Relaxed point defects in CsBGe4Se10 (I-4)

Each is one defect in a periodic cell, named by the atoms that it adds and removes. Nearby atoms may have rearranged, and its site needn't be the most stable one. Unless it was free, the lattice is the bulk crystal's, which may come from another functional.

One Se vacancy (B3Cs3Ge12Se29, charge +2), loosely relaxed in r2SCAN+rVV10:
47
Lattice="4.4353 4.4353 7.0825 -8.8707 8.8707 0 -13.306 -4.4353 7.0825" pbc="T T T"
Se -1.549 1.45 0.728
Se -7.094 7.403 0.756
Se -5.3 1.556 2.473
Se -12.388 7.346 2.518
B -4.39 0.074 3.546
B -4.463 8.833 3.581
Se -13.345 4.392 4.308
Se -4.502 4.47 4.291
Se -5.898 -0.911 4.541
Se -2.831 0.959 4.538
Se -11.854 0.831 4.602
Se -6.04 7.982 4.59
Ge -12.799 2.632 5.8
Ge -3.765 2.765 5.756
Ge -13.945 6.139 5.784
Ge -5.097 6.182 5.823
Se -11.542 -1.82 6.63
Cs -8.606 0.396 6.637
Se -6.126 10.776 6.592
Se -1.827 3.395 6.982
Se -15.904 5.642 7.038
Se -14.63 1.879 7.088
Se -10.9 3.167 7.106
Se -7.027 5.594 7.072
Se -5.421 1.906 7.207
Se -12.194 6.909 7.157
Se -3.338 7.03 7.174
Cs -9.142 8.776 7.442
Ge 2.268 3.685 7.963
Ge -19.872 5.225 7.951
Ge -15.132 3.824 8.359
Ge -6.151 3.839 8.394
Ge -11.653 4.978 8.418
Ge -2.708 5.081 8.394
Se -7.987 2.879 9.527
Se -16.924 2.911 9.572
Se -18.57 6.025 9.618
Se -9.897 5.892 9.67
Se -13.407 4.373 9.88
Se -4.432 4.473 9.9
B -8.922 4.364 10.609
Se -8.557 -0.018 11.425
Se -10.384 3.388 11.702
Se -16.25 5.276 11.779
Ge -9.17 1.765 12.823
Ge -17.264 7.05 12.899
Cs -13.297 4.231 13.99

One Se vacancy (B3Cs3Ge12Se29, charge -2), loosely relaxed in r2SCAN+rVV10:
47
Lattice="4.4353 4.4353 7.0825 -8.8707 8.8707 0 -13.306 -4.4353 7.0825" pbc="T T T"
Ge -10.369 8.409 1.834
Se -12.666 7.393 2.271
Se -5.492 1.543 2.463
B -4.534 -0.026 3.447
Se -4.513 4.398 4.207
Se -13.095 4.569 4.247
Se -2.937 0.904 4.423
Se -6.039 7.894 4.435
Se -11.743 0.962 4.553
Se -5.986 -0.802 4.696
Ge -3.9 2.642 5.689
Ge -12.679 2.761 5.74
Ge -5.11 6.148 5.689
Ge -13.859 6.243 5.763
Se -19.485 3.3 6.851
Se -14.487 1.948 7.038
Se -5.776 1.889 6.971
Se -1.985 3.129 7.008
Se -7.014 5.63 7.024
Se -15.8 5.651 7.006
Se -3.263 6.911 6.971
Se -11.992 -1.976 7.072
Se -10.759 3.248 7.071
Se -12.038 7.008 7.1
Cs -8.626 9.004 7.112
Se 1.991 5.674 7.262
Se -5.426 10.83 7.443
Cs -8.986 -0.074 7.452
Ge -6.215 3.799 8.315
Ge -2.749 4.992 8.275
Ge -15.035 3.855 8.355
Ge -11.533 5.066 8.382
Ge -20.615 4.829 8.515
Se -18.588 5.88 9.466
Se -16.776 2.873 9.558
Se -7.96 2.906 9.603
Se -9.746 5.975 9.595
Se -4.454 4.359 9.792
Se -13.296 4.484 9.848
B -17.753 4.422 10.578
B -8.853 4.438 10.653
Se -9.081 -0.096 11.49
Se -10.346 3.519 11.708
Se -16.291 5.229 11.753
Ge -9.454 1.726 13.011
Ge -17.096 7.094 12.984
Cs -13.302 4.431 14.078

One Se vacancy (B3Cs3Ge12Se29, charge +1, atomic moments summing to 0.6 μB), loosely relaxed in r2SCAN+rVV10:
47
Lattice="4.4353 4.4353 7.0825 -8.8707 8.8707 0 -13.306 -4.4353 7.0825" pbc="T T T"
Se -6.94 7.24 0.359
Se -0.505 1.311 0.958
Ge -10.086 7.644 1.942
Se -5.183 1.45 2.254
Se -12.612 7.475 2.293
B -4.672 8.764 3.422
B -4.456 0.01 3.579
Se -4.553 4.34 4.247
Se -13.284 4.725 4.31
Se -6.175 7.806 4.431
Se -2.882 0.888 4.529
Se -11.716 1.141 4.525
Se -6.008 -0.714 4.694
Ge -12.686 2.903 5.747
Ge -5.132 6.124 5.707
Ge -3.855 2.653 5.754
Ge -4.236 11.377 5.803
Se -11.006 -2.479 5.872
Ge -14.001 6.343 5.895
Se -14.521 2.049 6.98
Se -1.912 3.271 6.95
Se -10.787 3.483 7.045
Se -3.28 6.958 6.969
Se -6.158 10.783 7.02
Se -6.992 5.594 7.075
Se -15.952 5.736 7.109
Se -5.591 1.886 7.184
Cs -9.048 8.692 7.249
Cs -8.974 0.186 7.416
Se -12.317 7.092 7.384
Ge -20.313 5.13 7.836
Ge -2.71 5.055 8.278
Ge -15.154 3.884 8.354
Ge -6.131 3.852 8.412
Ge -11.668 5.105 8.523
Se -16.999 2.879 9.419
Se -18.895 5.9 9.513
Se -7.959 3.016 9.643
Se -9.917 6.03 9.793
Se -13.405 4.303 9.917
Se -4.362 4.465 9.866
B -8.822 4.549 10.714
Se -9.409 -0.156 11.457
Se -16.513 5.264 11.601
Se -10.177 3.545 11.921
Ge -8.933 1.745 12.758
Cs -13.34 4.568 13.763

One Se vacancy (B3Cs3Ge12Se29, charge -1, atomic moments summing to 0.7 μB), loosely relaxed in r2SCAN+rVV10:
47
Lattice="4.4353 4.4353 7.0825 -8.8707 8.8707 0 -13.306 -4.4353 7.0825" pbc="T T T"
Ge -10.274 8.419 1.526
Se -5.323 1.518 2.456
Se -12.323 7.38 2.47
B -4.367 -0.01 3.504
B -4.563 8.876 3.491
Se -4.442 4.425 4.263
Se -13.147 4.472 4.286
Se -2.826 0.928 4.51
Se -6.056 7.9 4.531
Se -5.892 -0.827 4.618
Se -11.768 0.891 4.588
Ge -3.804 2.679 5.738
Ge -13.835 6.218 5.745
Ge -5.061 6.162 5.746
Ge -12.69 2.687 5.782
Se -19.634 3.258 6.946
Se -15.803 5.625 6.944
Se -5.638 1.897 7.042
Se -1.881 3.24 7.018
Se -12.131 -1.975 7.093
Se -14.512 1.932 7.089
Se -10.781 3.193 7.113
Se -6.957 5.609 7.064
Se 1.936 5.634 7.135
Se -12.05 6.98 7.108
Se -3.269 6.97 7.08
Cs -8.723 8.971 7.246
Se -5.54 10.818 7.256
Cs -8.967 -0.101 7.452
Ge -2.679 5.039 8.342
Ge -6.157 3.802 8.369
Ge -15.092 3.862 8.354
Ge -20.757 4.86 8.437
Ge -11.552 5.036 8.384
Se -16.933 2.946 9.472
Se -7.933 2.887 9.6
Se -18.9 5.909 9.612
Se -9.752 5.952 9.571
Se -4.394 4.381 9.84
Se -13.352 4.506 9.838
B -8.859 4.422 10.624
Se -8.997 -0.038 11.379
Se -10.404 3.525 11.627
Se -16.323 5.299 11.605
Ge -9.514 1.742 12.885
Ge -17.162 7.103 12.868
Cs -13.323 4.427 14.066

One Cs vacancy (B3Cs2Ge12Se30, charge -1), relaxed in r2SCAN+rVV10:
47
Lattice="4.4353 4.4353 7.0825 -8.8707 8.8707 0 -13.306 -4.4353 7.0825" pbc="T T T"
Cs -4.443 4.434 0.016
Ge -10.634 8.246 1.285
Se -5.382 1.536 2.519
Se -12.452 7.36 2.461
Se -8.891 8.847 2.777
B -4.439 0.015 3.537
B -4.429 8.855 3.54
Se -13.324 4.419 4.281
Se -4.421 4.436 4.333
Se -5.955 -0.924 4.583
Se -11.801 0.874 4.601
Se -2.919 0.881 4.595
Se -5.949 7.978 4.592
Ge -12.715 2.693 5.769
Ge -3.814 2.674 5.808
Ge -13.845 6.181 5.78
Ge -5.044 6.191 5.806
Cs -8.85 0.001 7.048
Se -11.991 6.971 7.012
Se -12.085 -1.916 7.096
Se -14.513 1.906 7.107
Se -5.665 1.926 7.093
Se -19.675 3.217 7.058
Se -10.784 3.197 7.054
Se -1.901 3.153 7.121
Se -15.787 5.668 7.068
Se -6.967 5.72 7.115
Se 1.919 5.658 7.071
Se -3.199 6.95 7.088
Se -5.72 10.761 7.052
Ge -11.527 5.057 8.33
Ge -15.029 3.849 8.373
Ge -6.187 3.869 8.359
Ge -20.455 5.019 8.388
Ge -2.685 5.005 8.359
Se -9.733 5.944 9.544
Se -16.811 2.911 9.574
Se -7.948 2.898 9.574
Se -18.644 5.941 9.562
Se -13.276 4.48 9.839
Se -4.443 4.453 9.859
B -8.88 4.416 10.608
Se -8.851 -0.001 11.387
Se -10.404 3.516 11.654
Se -16.218 5.356 11.653
Ge -9.468 1.743 12.867
Ge -17.188 7.107 12.887

One B vacancy (B2Cs3Ge12Se30, charge -3), relaxed in r2SCAN+rVV10:
47
Lattice="4.4353 4.4353 7.0825 -8.8707 8.8707 0 -13.306 -4.4353 7.0825" pbc="T T T"
Ge -10.707 8.093 1.304
Se -5.243 1.824 2.425
Se -12.386 7.221 2.479
Se -8.91 8.844 2.702
B -4.474 8.776 3.453
Se -6.269 -1.262 4.448
Se -4.765 4.344 4.397
Se -13.034 4.383 4.362
Se -6.039 7.947 4.48
Se -11.79 0.827 4.676
Se -2.862 0.913 4.849
Ge -13.995 6.143 5.683
Ge -5.084 6.227 5.791
Ge -12.655 2.639 5.891
Ge -3.67 2.748 5.854
Cs -8.588 -0.006 6.846
Se -19.678 3.165 6.915
Se -12.038 -2.01 6.962
Se -15.829 5.417 7.024
Se -3.352 7.252 7.012
Se -5.634 10.706 6.986
Se -1.853 3.653 7.06
Se 1.904 5.556 7.056
Se -7.01 5.767 7.15
Se -12.153 6.905 7.077
Cs -0.008 8.792 7.115
Se -14.444 1.773 7.2
Se -10.751 3.109 7.244
Cs -9.056 9.092 7.254
Se -5.41 2.051 7.381
Ge -20.48 4.934 8.292
Ge -15.057 3.716 8.435
Ge -11.593 5.017 8.403
Ge -2.581 5.467 8.397
Ge -6.084 4.026 8.487
Se -18.618 5.84 9.396
Se -16.839 2.747 9.62
Se -7.908 2.989 9.584
Se -9.847 5.965 9.665
Se -13.298 4.333 9.92
Se -4.391 4.896 9.901
B -8.884 4.428 10.664
Se -8.892 -0.028 11.271
Se -16.229 5.322 11.48
Se -10.398 3.473 11.673
Ge -17.188 7.054 12.733
Ge -9.502 1.647 12.844

One B vacancy (B2Cs3Ge12Se30, charge -2, atomic moments summing to 0.6 μB), loosely relaxed in r2SCAN+rVV10:
47
Lattice="4.4353 4.4353 7.0825 -8.8707 8.8707 0 -13.306 -4.4353 7.0825" pbc="T T T"
Cs -4.445 4.399 0.038
Ge -10.723 8.275 1.265
Se -12.588 7.657 2.445
Se -5.111 1.521 2.453
Se -8.956 9.007 2.702
B -4.486 8.787 3.505
Se -4.625 4.316 4.328
Se -13.212 4.355 4.355
Se -6.336 -1.284 4.463
Se -6.049 7.941 4.532
Se -11.782 0.851 4.615
Se -2.732 0.886 4.884
Ge -14.06 6.133 5.716
Ge -5.071 6.176 5.745
Ge -3.648 2.703 5.832
Ge -12.69 2.617 5.862
Se -11.985 -1.983 6.936
Cs -8.621 -0.035 6.876
Se -19.692 3.172 6.979
Se -1.807 3.579 7.019
Se 1.943 5.689 6.981
Se -12.171 6.878 7.045
Se -3.309 7.149 7.009
Se -15.862 5.405 7.085
Se -6.963 5.679 7.1
Se -5.714 10.781 7.059
Se -14.447 1.765 7.223
Se -10.777 3.106 7.183
Se -5.402 1.984 7.302
Cs -9.084 9.091 7.455
Ge -20.467 4.985 8.309
Ge -6.058 3.943 8.445
Ge -11.6 4.998 8.374
Ge -2.572 5.338 8.38
Ge -15.049 3.708 8.472
Se -18.631 5.868 9.473
Se -7.874 2.949 9.568
Se -9.808 5.943 9.569
Se -16.838 2.772 9.663
Se -13.288 4.368 9.93
Se -4.37 4.806 9.886
B -8.857 4.423 10.601
Se -8.897 -0.05 11.298
Se -10.381 3.509 11.614
Se -16.266 5.316 11.588
Ge -9.437 1.721 12.784
Ge -17.21 7.079 12.812

One interstitial Se atom (B3Cs3Ge12Se31, charge -2), loosely relaxed in r2SCAN+rVV10:
49
Lattice="4.4353 4.4353 7.0825 -8.8707 8.8707 0 -13.306 -4.4353 7.0825" pbc="T T T"
Ge -10.633 8.207 1.407
Se -5.239 1.499 2.473
Se -12.402 7.267 2.636
Se -8.854 8.808 2.864
B -4.431 -0.011 3.63
B -4.405 8.831 3.59
Se -4.468 4.459 4.341
Se -2.854 0.949 4.575
Se -11.849 0.825 4.678
Se -5.927 7.984 4.685
Se -5.91 -0.761 4.807
Ge -12.837 2.938 5.524
Ge -13.983 5.938 5.572
Ge -3.796 2.706 5.8
Ge -5.001 6.187 5.87
Se -10.776 3.172 6.961
Se -1.839 3.366 6.965
Cs -8.893 0.031 7.054
Se -14.448 1.855 7.12
Se -5.627 1.937 7.084
Se -15.885 5.616 7.094
Se 1.937 5.595 7.145
Se -12.255 6.889 7.122
Se -12.064 -1.973 7.154
Se -19.653 3.101 7.209
Se -6.9 5.693 7.206
Se -3.199 6.988 7.19
Cs -9.046 8.861 7.216
Se -5.69 10.721 7.168
Ge -15.05 3.779 8.318
Ge -11.553 4.935 8.287
Ge -20.418 4.973 8.449
Ge -2.645 5.033 8.432
Ge -6.114 3.817 8.453
Se -11.874 9.207 9.353
Se -9.737 5.789 9.528
Se -7.857 2.797 9.627
Se -16.824 2.89 9.614
Se -18.647 5.929 9.646
Se -13.293 4.359 9.837
Se -4.341 4.353 9.933
B -8.816 4.32 10.628
Se -10.093 8.799 10.756
Se -8.791 -0.083 11.481
Se -10.383 3.352 11.608
Se -16.187 5.309 11.715
Ge -9.446 1.673 12.925
Ge -17.135 7.04 12.979
Cs -13.13 4.47 13.998

One interstitial Se atom (B3Cs3Ge12Se31, charge -1, atomic moments summing to 0.6 μB), loosely relaxed in r2SCAN+rVV10:
49
Lattice="4.4353 4.4353 7.0825 -8.8707 8.8707 0 -13.306 -4.4353 7.0825" pbc="T T T"
Ge -10.61 8.221 1.37
Se -5.259 1.506 2.475
Se -12.39 7.302 2.582
Se -8.839 8.836 2.821
B -4.45 -0.022 3.6
B -4.421 8.817 3.571
Se -13.929 4.28 3.994
Se -4.429 4.426 4.325
Se -5.988 -0.89 4.612
Se -11.839 0.875 4.61
Se -2.881 0.877 4.608
Se -5.945 7.948 4.651
Ge -12.921 2.774 5.534
Ge -13.813 6.102 5.734
Ge -3.79 2.676 5.793
Ge -5.022 6.152 5.836
Se -10.97 3.676 6.612
Cs -8.886 0.069 7.005
Se -1.856 3.263 7.037
Se -15.875 5.657 7.036
Se -12.064 -1.96 7.117
Se -14.512 1.911 7.086
Se -5.595 1.881 7.089
Se -19.633 3.178 7.083
Se -6.939 5.616 7.135
Se 1.938 5.613 7.136
Se -3.241 6.953 7.179
Se -5.634 10.724 7.175
Cs -8.957 8.865 7.338
Se -12.189 7.37 7.617
Ge -15.109 3.866 8.324
Ge -6.129 3.777 8.411
Ge -20.409 4.983 8.41
Ge -2.644 5.017 8.422
Ge -11.67 5.128 8.371
Se -9.662 5.718 9.458
Se -16.83 2.875 9.588
Se -18.641 5.916 9.621
Se -12.012 8.564 9.637
Se -7.819 2.748 9.665
Se -13.316 4.294 9.855
Se -4.364 4.33 9.895
B -8.823 4.272 10.614
Se -8.903 -0.086 11.436
Se -10.39 3.407 11.637
Se -16.2 5.302 11.685
Ge -9.453 1.68 12.91
Ge -17.143 7.056 12.922
Cs -13.241 4.438 14.003

One interstitial Cs atom (B3Cs4Ge12Se30, charge +1), relaxed in r2SCAN+rVV10:
49
Lattice="4.4353 4.4353 7.0825 -8.8707 8.8707 0 -13.306 -4.4353 7.0825" pbc="T T T"
Cs -4.448 4.362 0.195
Ge -10.596 8.267 1.309
Se -5.37 1.507 2.512
Se -12.392 7.343 2.499
Se -8.839 8.9 2.77
B -4.43 -0.005 3.537
B -4.431 8.844 3.523
Se -4.435 4.422 4.312
Se -13.482 4.458 4.294
Se -11.82 0.935 4.532
Se -5.973 -0.874 4.59
Se -2.906 0.893 4.573
Se -5.954 7.956 4.574
Ge -12.77 2.713 5.735
Ge -3.832 2.67 5.781
Ge -13.928 6.222 5.8
Ge -5.037 6.17 5.788
Cs -8.965 0.108 6.757
Cs -8.812 8.904 6.938
Se -12.079 -1.906 7.044
Se -19.639 3.237 6.993
Se -10.813 3.281 6.955
Se -6.977 5.623 7.048
Se 1.907 5.595 7.035
Se -14.567 1.944 7.067
Se -5.684 1.889 7.059
Se -1.919 3.193 7.081
Se -12.072 6.992 7.07
Se -15.811 5.769 7.191
Se -3.277 6.943 7.163
Se -5.589 10.729 7.182
Ge -20.421 5.041 8.337
Ge -11.56 5.036 8.334
Ge -15.063 3.846 8.387
Ge -6.216 3.814 8.356
Ge -2.709 4.998 8.395
Se -18.613 5.934 9.533
Se -9.77 5.939 9.535
Se -16.816 2.885 9.592
Se -7.996 2.879 9.557
Se -4.453 4.305 9.859
Se -13.279 4.43 9.851
Cs -14.089 8.285 10.182
B -8.894 4.412 10.606
Se -8.948 -0.051 11.363
Se -10.41 3.525 11.666
Se -16.223 5.315 11.68
Ge -9.474 1.733 12.854
Ge -17.178 7.098 12.873

One interstitial B atom (B4Cs3Ge12Se30, charge +1), loosely relaxed in r2SCAN+rVV10:
49
Lattice="4.4353 4.4353 7.0825 -8.8707 8.8707 0 -13.306 -4.4353 7.0825" pbc="T T T"
Cs -4.567 4.551 0.06
Ge -1.96 -0.543 1.118
Se -5.235 1.539 2.396
Se -12.521 7.333 2.4
Se -9.097 8.928 2.605
B -4.725 8.86 3.38
B -4.482 -0.026 3.501
Se -4.592 4.369 4.229
Se -6.158 7.902 4.499
Se -5.988 -0.952 4.582
Se -2.986 0.816 4.633
Se -12.522 4.672 4.766
Se -11.324 1.026 5.167
Ge -3.849 2.708 5.747
Ge -5.049 6.187 5.682
Ge -13.927 6.208 5.896
Ge -12.299 2.858 6.317
Se -16.036 5.402 6.647
Se -19.921 3.276 6.767
Se -3.126 7.014 6.815
Se -12.279 -1.908 6.888
Se -1.854 3.306 6.88
Se 1.692 5.771 6.905
Cs -9.054 8.793 6.941
Se -5.918 10.845 6.891
Se -6.858 5.7 7.134
Se -14.325 1.929 7.195
Se -5.502 1.969 7.282
Cs -8.536 -0.116 7.372
Se -10.358 3.1 7.75
Se -12.545 6.971 7.756
Ge -15.408 3.768 8.211
Ge -20.684 5.024 8.173
Ge -2.579 5.147 8.191
Ge -5.969 3.965 8.48
B -12.604 5.498 8.982
Se -17.221 2.871 9.365
Ge -10.739 4.781 9.37
Se -18.926 5.939 9.42
Se -4.222 4.761 9.83
Se -9.018 6.278 9.802
Se -13.79 4.326 9.872
Se -7.53 3.101 9.996
B -8.278 4.757 10.953
Se -9.279 0.059 11.124
Se -16.509 5.384 11.465
Se -10.164 3.994 11.708
Ge -17.453 7.189 12.626
Ge -9.679 1.778 12.688

One interstitial Ge atom (B3Cs3Ge13Se30, charge +2), loosely relaxed in r2SCAN+rVV10:
49
Lattice="4.4353 4.4353 7.0825 -8.8707 8.8707 0 -13.306 -4.4353 7.0825" pbc="T T T"
Cs -4.455 4.296 0.275
Ge -10.568 8.258 1.246
Se -5.339 1.483 2.51
Se -12.341 7.32 2.483
Se -8.819 8.836 2.739
B -4.388 -0.023 3.528
Se -4.493 4.422 4.302
Se -13.587 4.521 4.435
Se -11.746 1.071 4.482
Se -5.967 -0.86 4.603
Se -2.896 0.902 4.573
Se -5.896 8.033 4.638
Ge -3.852 2.679 5.783
Ge -12.732 2.762 5.766
Ge -5.026 6.17 5.807
Ge -13.91 6.323 5.89
Cs -8.934 0.171 6.774
Se 1.93 5.569 6.937
Cs -8.827 8.951 6.936
Se -1.915 3.247 7.029
Se -19.573 3.274 6.958
Se -5.546 10.768 7.031
Se -12.076 -1.875 7.072
Se -14.51 1.822 7.063
Se -5.666 1.89 7.101
Se -10.83 3.366 7.054
Se -6.976 5.657 7.056
Se -3.276 6.972 7.174
Se -12.193 7.149 7.293
Se -15.766 5.787 7.455
Ge -20.425 5.04 8.314
Ge -15.114 3.63 8.381
Ge -6.179 3.849 8.353
Ge -2.697 5.01 8.385
Ge -11.515 5.161 8.379
Se -8.019 2.997 9.538
Se -18.644 5.959 9.539
Se -16.894 2.822 9.609
Se -9.791 6.076 9.623
Ge -14.674 6.699 9.755
Se -4.431 4.349 9.862
Se -13.347 4.465 9.879
B -17.762 4.421 10.548
B -8.852 4.521 10.614
Se -8.774 0.078 11.261
Se -16.176 5.383 11.559
Se -10.346 3.642 11.722
Ge -9.427 1.775 12.825
Ge -17.119 7.253 12.811

One interstitial Ge atom (B3Cs3Ge13Se30, charge +1, atomic moments summing to 0.6 μB), loosely relaxed in r2SCAN+rVV10:
49
Lattice="4.4353 4.4353 7.0825 -8.8707 8.8707 0 -13.306 -4.4353 7.0825" pbc="T T T"
Cs -4.356 4.344 0.114
Ge -10.583 8.212 1.255
Se -5.249 1.466 2.457
Se -12.327 7.266 2.53
Se -8.813 8.807 2.704
B -4.344 -0.04 3.534
Se -4.35 4.459 4.256
Se -11.794 1.09 4.481
Se -5.941 -0.815 4.594
Se -2.835 0.907 4.55
Se -14.003 4.411 4.748
Se -5.872 8.044 4.661
Ge -3.788 2.695 5.742
Ge -4.956 6.178 5.77
Ge -12.858 2.646 5.901
Ge -14.073 6.395 6.061
Cs -8.946 0.382 6.664
Se -10.876 3.491 6.936
Se -12.072 -1.901 7.032
Se -19.611 3.231 6.958
Se -1.852 3.243 7.006
Se -6.908 5.623 7.002
Se 1.96 5.57 6.976
Se -5.58 10.759 6.986
Se -5.585 1.907 7.069
Cs -8.868 8.877 7.059
Se -3.224 6.982 7.169
Se -12.236 7.177 7.342
Se -14.23 1.516 7.445
Se -15.916 6.239 7.63
Ge -15.157 3.649 8.162
Ge -6.124 3.843 8.344
Ge -20.422 5.03 8.291
Ge -2.636 5.011 8.362
Ge -11.606 5.153 8.414
Se -16.93 2.854 9.499
Se -7.958 2.983 9.529
Se -18.697 5.97 9.56
Se -9.795 6.028 9.593
Se -4.368 4.348 9.846
Ge -14.626 6.761 9.795
Se -13.421 4.468 9.867
B -17.77 4.411 10.504
B -8.852 4.49 10.597
Se -8.794 0.047 11.258
Se -16.18 5.357 11.527
Se -10.378 3.553 11.61
Ge -9.435 1.758 12.79
Ge -17.122 7.201 12.77

Se in place of one Cs atom (B3Cs2Ge12Se31, charge +1), loosely relaxed in r2SCAN+rVV10:
48
Lattice="4.4353 4.4353 7.0825 -8.8707 8.8707 0 -13.306 -4.4353 7.0825" pbc="T T T"
Ge -10.654 8.161 1.195
Se -12.516 7.315 2.378
Se -5.32 1.567 2.579
Se -8.917 8.659 2.738
B -4.462 -0.062 3.478
B -4.436 8.781 3.534
Se -13.032 4.555 4.312
Se -4.246 4.355 4.393
Se -5.951 -0.834 4.635
Se -2.896 0.883 4.551
Se -5.915 7.838 4.578
Se -11.725 0.943 4.664
Ge -14.006 6.143 5.722
Ge -12.606 2.776 5.827
Ge -4.955 6.131 5.855
Se -10.787 8.077 5.881
Ge -3.769 2.711 6.017
Se -15.96 5.524 6.884
Se -19.695 3.163 7.042
Se -10.638 3.452 7.023
Se 1.884 5.582 7.015
Se -5.766 10.681 6.962
Se -6.89 5.647 7.13
Se -3.084 6.912 7.087
Se -12.156 -1.97 7.153
Se -5.617 1.87 7.203
Se -14.279 1.948 7.267
Se -1.811 3.057 7.278
Cs -8.972 0 7.388
Se -12.42 7.176 7.382
Ge -15.062 3.888 8.358
Ge -20.48 4.941 8.384
Ge -2.621 4.999 8.409
Ge -6.106 3.864 8.451
Ge -11.429 5.074 8.482
Se -16.78 2.865 9.56
Se -18.687 5.859 9.589
Se -9.674 6.056 9.647
Se -7.888 2.953 9.677
Se -13.417 4.977 9.753
Se -4.358 4.458 9.925
B -8.821 4.477 10.683
Se -8.838 -0.026 11.366
Se -10.367 3.553 11.672
Se -16.236 5.276 11.662
Ge -9.483 1.705 12.849
Ge -17.199 7.061 12.857
Cs -13.217 4.462 14.118

Se in place of one Cs atom (B3Cs2Ge12Se31, charge -1), loosely relaxed in r2SCAN+rVV10:
48
Lattice="4.4353 4.4353 7.0825 -8.8707 8.8707 0 -13.306 -4.4353 7.0825" pbc="T T T"
Cs -4.377 4.454 0.059
Ge -10.575 8.265 1.275
Se -12.411 7.351 2.405
Se -5.323 1.518 2.496
Se -8.827 8.834 2.781
B -4.384 -0.008 3.51
Se -13.458 4.395 4.163
Se -4.281 4.405 4.301
Se -11.769 0.883 4.503
Se -2.84 0.853 4.525
Se -5.904 -0.848 4.626
Se -5.872 7.959 4.587
Ge -12.712 2.708 5.644
Ge -3.823 2.582 5.749
Ge -13.866 6.154 5.714
Ge -4.965 6.152 5.767
Se -10.753 3.247 6.878
Se -12.017 6.96 6.944
Cs -8.88 -0.001 6.994
Se -14.462 1.903 7.047
Se -5.684 1.866 7.01
Se -15.788 5.657 7.048
Se 1.966 5.668 7.041
Se -3.068 6.819 7.023
Se -5.667 10.777 7.032
Se -12.054 -1.911 7.106
Se -19.614 3.211 7.068
Se -6.859 5.701 7.112
Se -1.835 2.899 7.215
Ge -11.49 5.051 8.232
Ge -14.979 3.84 8.323
Ge -6.139 3.798 8.318
Ge -2.651 4.945 8.421
Ge -20.4 5.017 8.387
Se -11.029 10.041 8.608
Se -9.667 5.916 9.425
Se -7.922 2.855 9.517
Se -16.737 2.904 9.567
Se -18.592 5.929 9.574
Se -13.2 4.436 9.769
Se -4.392 4.27 9.863
B -8.839 4.397 10.527
B -17.659 4.41 10.62
Se -8.759 0.006 11.375
Se -10.349 3.514 11.611
Se -16.145 5.342 11.661
Ge -9.413 1.749 12.84
Ge -17.12 7.106 12.879

Se in place of one Cs atom (B3Cs2Ge12Se31, charge -3), loosely relaxed in r2SCAN+rVV10:
48
Lattice="4.4353 4.4353 7.0825 -8.8707 8.8707 0 -13.306 -4.4353 7.0825" pbc="T T T"
Cs -4.489 4.402 0.046
Se -12.608 7.483 2.547
Se -8.998 8.334 2.467
Se -5.45 1.707 2.649
B -4.486 8.792 3.471
B -4.426 0.224 3.614
Se -13.198 4.553 4.279
Se -3.973 4.457 4.524
Se -5.961 7.779 4.472
Se -11.755 0.94 4.624
Se -2.795 0.9 4.605
Se -5.912 -0.736 4.741
Ge -12.673 2.78 5.758
Ge -13.781 6.306 5.797
Ge -4.147 11.454 5.839
Ge -4.9 6.205 5.854
Ge -3.485 2.648 6.018
Se -6.664 10.491 6.668
Se -19.631 3.155 6.778
Se 1.829 5.562 6.915
Se -15.742 5.715 7.036
Se -11.898 7.029 7.04
Se -12.22 -2.077 7.091
Se -14.482 1.985 7.069
Se -10.763 3.227 7.116
Se -6.869 5.62 7.063
Se -8.867 9.553 7.069
Se -5.444 1.952 7.233
Se -3.251 7.128 7.245
Cs -8.915 -0.036 7.362
Se -1.539 2.835 7.409
Ge -6.444 12.417 8.093
Ge -20.514 4.761 8.224
Ge -15.03 3.897 8.368
Ge -2.625 4.997 8.35
Ge -11.493 5.111 8.375
Ge -6.048 3.899 8.467
Se -16.834 2.897 9.459
Se -18.848 5.803 9.522
Se -7.898 2.952 9.59
Se -9.696 5.996 9.585
Se -13.293 4.564 9.85
Se -4.414 4.602 9.992
B -8.837 4.456 10.637
Se -8.842 -0.019 11.218
Se -16.326 5.377 11.53
Se -10.375 3.576 11.682
Ge -9.525 1.633 12.72

Se in place of one Cs atom (B3Cs2Ge12Se31, charge -2, atomic moments summing to 0.6 μB), relaxed in r2SCAN+rVV10:
48
Lattice="4.4353 4.4353 7.0825 -8.8707 8.8707 0 -13.306 -4.4353 7.0825" pbc="T T T"
Se -12.588 7.446 2.535
Se -8.958 8.269 2.451
Se -5.365 1.684 2.634
B -4.449 8.79 3.477
B -4.381 0.162 3.63
Se -13.226 4.525 4.309
Se -4.155 4.457 4.438
Se -5.948 7.817 4.475
Se -2.787 0.969 4.632
Se -11.752 0.918 4.651
Se -5.871 -0.734 4.775
Ge -12.651 2.764 5.783
Ge -4.964 6.191 5.829
Ge -13.785 6.272 5.832
Ge -3.673 2.698 5.945
Se -6.722 10.521 6.524
Se -19.554 3.238 6.72
Se 1.824 5.582 6.96
Se -8.601 9.31 6.988
Se -12.231 -2.07 7.138
Se -14.436 1.966 7.115
Se -10.723 3.255 7.088
Se -15.75 5.697 7.059
Se -6.893 5.707 7.122
Se -11.919 7.009 7.081
Se -5.59 1.961 7.155
Se -3.183 7.034 7.167
Se -1.826 3.184 7.349
Cs -8.951 -0.059 7.401
Ge -6.432 12.439 8.096
Ge -20.479 4.767 8.234
Ge -15.01 3.885 8.389
Ge -6.115 3.902 8.429
Ge -11.475 5.089 8.399
Ge -2.646 5.104 8.467
Se -16.816 2.881 9.471
Se -7.88 2.929 9.642
Se -18.823 5.816 9.558
Se -9.674 5.983 9.598
Se -13.27 4.544 9.867
Se -4.42 4.567 9.949
B -8.832 4.444 10.661
Se -8.911 -0.061 11.266
Se -16.283 5.339 11.562
Se -10.373 3.547 11.681
Ge -9.523 1.624 12.758
Ge -17.355 7.007 12.971
Cs -13.29 4.48 14.051
